Relaxed structures from a DFT study of AlO adsorbed on Mo(110)

They can include metastable forms and reference structures, such as a clean host or a free molecule. Learned potentials proposed many of the starting structures, and made any amorphous part.

A slab (AlMo64O), relaxed in rev-vdW-DF2 with the first 32 atoms held:
66
Lattice="10.9074 0 0 -3.6358 10.2836 0 0 0 22.5" pbc="T T F"
Mo 0 0 6
Mo 2.727 0 6
Mo 5.454 0 6
Mo 8.181 0 6
Mo -0.909 2.571 6
Mo 1.818 2.571 6
Mo 4.545 2.571 6
Mo 7.272 2.571 6
Mo -1.818 5.142 6
Mo 0.909 5.142 6
Mo 3.636 5.142 6
Mo 6.363 5.142 6
Mo -2.727 7.713 6
Mo 0 7.713 6
Mo 2.727 7.713 6
Mo 5.454 7.713 6
Mo 0.909 1.285 8.226
Mo 3.636 1.285 8.226
Mo 6.363 1.285 8.226
Mo 9.089 1.285 8.226
Mo 0 3.856 8.226
Mo 2.727 3.856 8.226
Mo 5.454 3.856 8.226
Mo 8.181 3.856 8.226
Mo -0.909 6.427 8.226
Mo 1.818 6.427 8.226
Mo 4.545 6.427 8.226
Mo 7.272 6.427 8.226
Mo -1.818 8.998 8.226
Mo 0.909 8.998 8.226
Mo 3.636 8.998 8.226
Mo 6.363 8.998 8.226
Mo 4.53 2.584 10.441
Mo -0.001 0.004 10.463
Mo 2.724 0.003 10.46
Mo -0.896 2.572 10.453
Mo 1.819 2.574 10.454
Mo 7.276 2.567 10.465
Mo -1.811 5.149 10.452
Mo 0.917 5.141 10.473
Mo 3.647 5.139 10.473
Mo 6.361 5.142 10.471
Mo -0.001 7.708 10.468
Mo 2.738 7.7 10.462
Mo 5.447 7.712 10.475
Mo 8.178 7.71 10.457
Mo 1.814 10.26 10.451
Mo 4.543 10.27 10.48
Mo 6.228 1.297 12.542
Mo 0.876 1.285 12.609
Mo 3.616 1.285 12.6
Mo 0.025 3.836 12.604
Mo 2.752 3.853 12.597
Mo 8.204 3.868 12.618
Mo -0.905 6.422 12.591
Mo 7.27 6.424 12.612
Mo 1.835 6.458 12.61
Mo 4.547 6.47 12.607
Mo 6.453 8.936 12.604
Mo -1.81 8.991 12.608
Mo 0.906 8.978 12.583
Mo 9.141 1.242 12.656
Mo 5.464 3.827 12.669
Mo 3.696 9.058 12.7
O 7.576 0.559 14.008
Al 7.466 2.345 14.663

A slab (AlMo64O), relaxed in rev-vdW-DF2 with the first 32 atoms held:
66
Lattice="10.9074 0 0 -3.6358 10.2836 0 0 0 22.5" pbc="T T F"
Mo 0 0 6
Mo 2.727 0 6
Mo 5.454 0 6
Mo 8.181 0 6
Mo -0.909 2.571 6
Mo 1.818 2.571 6
Mo 4.545 2.571 6
Mo 7.272 2.571 6
Mo -1.818 5.142 6
Mo 0.909 5.142 6
Mo 3.636 5.142 6
Mo 6.363 5.142 6
Mo -2.727 7.713 6
Mo 0 7.713 6
Mo 2.727 7.713 6
Mo 5.454 7.713 6
Mo 0.909 1.285 8.226
Mo 3.636 1.285 8.226
Mo 6.363 1.285 8.226
Mo 9.089 1.285 8.226
Mo 0 3.856 8.226
Mo 2.727 3.856 8.226
Mo 5.454 3.856 8.226
Mo 8.181 3.856 8.226
Mo -0.909 6.427 8.226
Mo 1.818 6.427 8.226
Mo 4.545 6.427 8.226
Mo 7.272 6.427 8.226
Mo -1.818 8.998 8.226
Mo 0.909 8.998 8.226
Mo 3.636 8.998 8.226
Mo 6.363 8.998 8.226
Mo 0.903 5.146 10.45
Mo 6.377 5.15 10.446
Mo -0.912 10.268 10.446
Mo 0.003 0.002 10.462
Mo -0.904 2.572 10.457
Mo 1.827 2.569 10.478
Mo 4.543 2.572 10.471
Mo 7.277 2.578 10.469
Mo 3.641 5.134 10.478
Mo 9.087 5.141 10.468
Mo -2.728 7.713 10.468
Mo 0 7.715 10.468
Mo 2.727 7.708 10.457
Mo 5.453 7.71 10.462
Mo 1.813 10.276 10.469
Mo 4.549 10.281 10.451
Mo 6.481 1.202 12.633
Mo 0.883 1.28 12.597
Mo 3.642 1.271 12.631
Mo 9.117 1.278 12.61
Mo 0.01 3.85 12.604
Mo 8.157 3.845 12.612
Mo 5.47 3.856 12.631
Mo -0.907 6.426 12.595
Mo 1.827 6.42 12.604
Mo 7.26 6.409 12.597
Mo 4.541 6.454 12.597
Mo -1.804 9.015 12.597
Mo 0.912 9.024 12.612
Mo 3.652 8.975 12.61
Mo 6.381 8.985 12.602
Mo 2.653 3.909 12.653
O 3.909 3.02 14.018
Al 5.259 2.065 14.805
